Relaxed surfaces of NbIn4 (Im-3m)

Miller indices refer to the conventional cell with roughly a = 6.5 Å. A slab's termination, or an adsorbate's site, needn't be the most stable one. Unless it was free, the lattice is the bulk crystal's, which may come from another functional.

A (110) slab with H added as an adsorbate (1 H, 16 In and 4 Nb atoms), relaxed in RPBE with the first 12 atoms held:
21
Lattice="6.6451 0 0 0 9.3976 0 0 0 24.1776" pbc="T T F"
In 6.31 0 7.306
In 2.987 4.699 7.306
Nb 2.987 0 8.472
Nb 6.309 4.699 8.472
In 1.325 2.349 8.592
In 4.648 2.349 8.591
In 1.325 7.048 8.592
In 4.648 7.048 8.591
In 1.327 0 10.84
In 4.65 0 10.838
In 1.327 4.699 10.838
In 4.65 4.699 10.84
In 1.336 2.328 13.09
In 4.655 2.339 13.088
In 1.357 7.041 13.08
In 4.633 7.03 13.083
Nb 2.988 4.68 13.208
Nb 6.311 9.39 13.274
In 6.33 4.716 14.311
In 3.009 9.358 14.386
H 6.311 1.095 14.72

A (110) slab with H added as an adsorbate (1 H, 16 In and 4 Nb atoms), relaxed in RPBE with the first 12 atoms held:
21
Lattice="6.6451 0 0 0 9.3976 0 0 0 24.1776" pbc="T T F"
In 6.31 0 7.306
In 2.987 4.699 7.306
Nb 2.987 0 8.472
Nb 6.309 4.699 8.472
In 1.325 2.349 8.592
In 4.648 2.349 8.591
In 1.325 7.048 8.592
In 4.648 7.048 8.591
In 1.327 0 10.84
In 4.65 0 10.838
In 1.327 4.699 10.838
In 4.65 4.699 10.84
In 1.307 2.366 13.095
In 4.658 2.367 13.095
In 1.307 7.032 13.095
In 4.658 7.031 13.095
Nb 2.984 4.699 13.211
Nb 6.305 0 13.315
In 2.98 0 14.275
In 6.31 4.699 14.427
H 6.282 0 15.133

A (110) slab (16 In and 4 Nb atoms), relaxed in RPBE with the first 12 atoms held:
20
Lattice="6.6451 0 0 0 9.3976 0 0 0 24.1776" pbc="T T F"
In 6.31 0 7.306
In 2.987 4.699 7.306
Nb 2.987 0 8.472
Nb 6.309 4.699 8.472
In 1.325 2.349 8.592
In 4.648 2.349 8.591
In 1.325 7.048 8.592
In 4.648 7.048 8.591
In 1.327 0 10.84
In 4.65 0 10.838
In 1.327 4.699 10.838
In 4.65 4.699 10.84
In 1.329 2.35 13.099
In 4.652 2.35 13.098
In 1.33 7.051 13.102
In 4.65 7.05 13.101
Nb 6.312 0.002 13.208
Nb 2.99 4.699 13.207
In 2.991 0.005 14.372
In 6.313 4.7 14.363

A (110) slab with OH added as an adsorbate (1 H, 16 In, 4 Nb and 1 O atoms), relaxed in RPBE with the first 12 atoms held:
22
Lattice="6.6451 0 0 0 9.3976 0 0 0 24.1776" pbc="T T F"
In 6.31 0 7.306
In 2.987 4.699 7.306
Nb 2.987 0 8.472
Nb 6.309 4.699 8.472
In 1.325 2.349 8.592
In 4.648 2.349 8.591
In 1.325 7.048 8.592
In 4.648 7.048 8.591
In 1.327 0 10.84
In 4.65 0 10.838
In 1.327 4.699 10.838
In 4.65 4.699 10.84
In 1.29 2.349 13.049
In 4.64 2.328 13.036
In 1.291 7.048 13.047
In 4.64 7.069 13.035
Nb 6.304 0 13.194
Nb 2.975 4.699 13.466
In 6.241 4.7 14.331
In 2.952 0 14.365
O 3.054 4.699 15.426
H 2.25 4.699 15.967
